Relaxed crystal structures

Nb5Ga4 (P63/mcm), relaxed in r2SCAN:
{"group": "P6_3/mcm", "cell": {"a": 7.959, "c": 5.437}, "sites": [["Nb", "4d", "1/3", "2/3", 0], ["Nb", "6g", 0.2795, 0, 0.25], ["Ga", "2b", 0, 0, 0], ["Ga", "6g", 0.6152, 0, 0.25]]}

Hf5Ga3H (P63/mcm), relaxed in r2SCAN:
{"group": "P6_3/mcm", "cell": {"a": 7.987, "c": 5.608}, "sites": [["Hf", "4d", "1/3", "2/3", 0], ["Hf", "6g", 0.2494, 0, 0.25], ["H", "2b", 0, 0, 0], ["Ga", "6g", 0.6112, 0, 0.25]]}

Zr5Ga3H (P63/mcm), relaxed in r2SCAN:
{"group": "P6_3/mcm", "cell": {"a": 8.121, "c": 5.664}, "sites": [["Zr", "4d", "1/3", "2/3", 0], ["Zr", "6g", 0.2478, 0, 0.25], ["H", "2b", 0, 0, 0], ["Ga", "6g", 0.6116, 0, 0.25]]}

Hf3Ti2Ga3H (P63/mcm), relaxed in r2SCAN:
{"group": "P6_3/mcm", "cell": {"a": 7.846, "c": 5.42}, "sites": [["Ti", "4d", "1/3", "2/3", 0], ["Hf", "6g", 0.2501, 0, 0.25], ["H", "2b", 0, 0, 0], ["Ga", "6g", 0.6044, 0, 0.25]]}

Hf3Ta2Ga3H (P63/mcm), relaxed in r2SCAN:
{"group": "P6_3/mcm", "cell": {"a": 7.894, "c": 5.417}, "sites": [["Ta", "4d", "1/3", "2/3", 0], ["Hf", "6g", 0.2571, 0, 0.25], ["H", "2b", 0, 0, 0], ["Ga", "6g", 0.6069, 0, 0.25]]}

Hf3W2Ga3H (P63/mcm), relaxed in r2SCAN:
{"group": "P6_3/mcm", "cell": {"a": 7.804, "c": 5.297}, "sites": [["W", "4d", "1/3", "2/3", 0], ["Hf", "6g", 0.2579, 0, 0.25], ["H", "2b", 0, 0, 0], ["Ga", "6g", 0.605, 0, 0.25]]}

Hf3Mo2Ga3H (P63/mcm), relaxed in r2SCAN:
{"group": "P6_3/mcm", "cell": {"a": 7.817, "c": 5.285}, "sites": [["Mo", "4d", "1/3", "2/3", 0], ["Hf", "6g", 0.2565, 0, 0.25], ["H", "2b", 0, 0, 0], ["Ga", "6g", 0.6037, 0, 0.25]]}

Nb3V2Ga3H (P63/mcm), relaxed in r2SCAN:
{"group": "P6_3/mcm", "cell": {"a": 7.597, "c": 5.071}, "sites": [["V", "4d", "1/3", "2/3", 0], ["Nb", "6g", 0.2349, 0, 0.25], ["H", "2b", 0, 0, 0], ["Ga", "6g", 0.5935, 0, 0.25]]}

Ti3W2Ga3H (P63/mcm), relaxed in PBE:
{"group": "P6_3/mcm", "cell": {"a": 7.602, "c": 5.212}, "sites": [["W", "4d", "1/3", "2/3", 0], ["Ti", "6g", 0.2546, 0, 0.25], ["H", "2b", 0, 0, 0], ["Ga", "6g", 0.6088, 0, 0.25]]}

Ti3Mo2Ga3H (P63/mcm), relaxed in PBE:
{"group": "P6_3/mcm", "cell": {"a": 7.611, "c": 5.174}, "sites": [["Mo", "4d", "1/3", "2/3", 0], ["Ti", "6g", 0.2515, 0, 0.25], ["H", "2b", 0, 0, 0], ["Ga", "6g", 0.607, 0, 0.25]]}

Ti3Mo2Ga3H (P63/mcm), relaxed in r2SCAN:
{"group": "P6_3/mcm", "cell": {"a": 7.569, "c": 5.149}, "sites": [["Mo", "4d", "1/3", "2/3", 0], ["Ti", "6g", 0.252, 0, 0.25], ["H", "2b", 0, 0, 0], ["Ga", "6g", 0.6069, 0, 0.25]]}

Ti3Mo2Ga3H (C2/m), relaxed in r2SCAN:
{"group": "C2/m", "cell": {"a": 7.577, "b": 13.021, "c": 5.116, "beta": 91.28}, "sites": [["Mo", "4g", 0, 0.3357, 0], ["Ti", "4h", 0, 0.3305, 0.5], ["Mo", "4i", 0.2461, 0, 0.2078], ["Ti", "8j", 0.8785, 0.1191, 0.242], ["Ga", "4i", 0.6005, 0, 0.2697], ["Ga", "8j", 0.6979, 0.3012, 0.2476], ["H", "2a", 0, 0, 0], ["H", "2c", 0, 0, 0.5]]}

Ti3Mo2Ga3H (P63/mcm), relaxed in r2SCAN:
{"group": "P6_3/mcm", "cell": {"a": 7.559, "c": 5.222}, "sites": [["Mo", "4d", "1/3", "2/3", 0], ["Ti", "6g", 0.2503, 0, 0.25], ["H", "2a", 0, 0, 0.25], ["Ga", "6g", 0.607, 0, 0.25]]}

Ti3Mo2Ga3H (C2/m), relaxed in r2SCAN:
{"group": "C2/m", "cell": {"a": 7.465, "b": 13.084, "c": 5.14, "beta": 88.86}, "sites": [["Ti", "4g", 0, 0.3287, 0], ["Ti", "4h", 0, 0.3377, 0.5], ["Ti", "4i", 0.2219, 0, 0.2667], ["Mo", "8j", 0.8865, 0.1203, 0.222], ["Ga", "4i", 0.6059, 0, 0.2311], ["Ga", "8j", 0.7024, 0.3009, 0.2654], ["H", "2a", 0, 0, 0], ["H", "2c", 0, 0, 0.5]]}
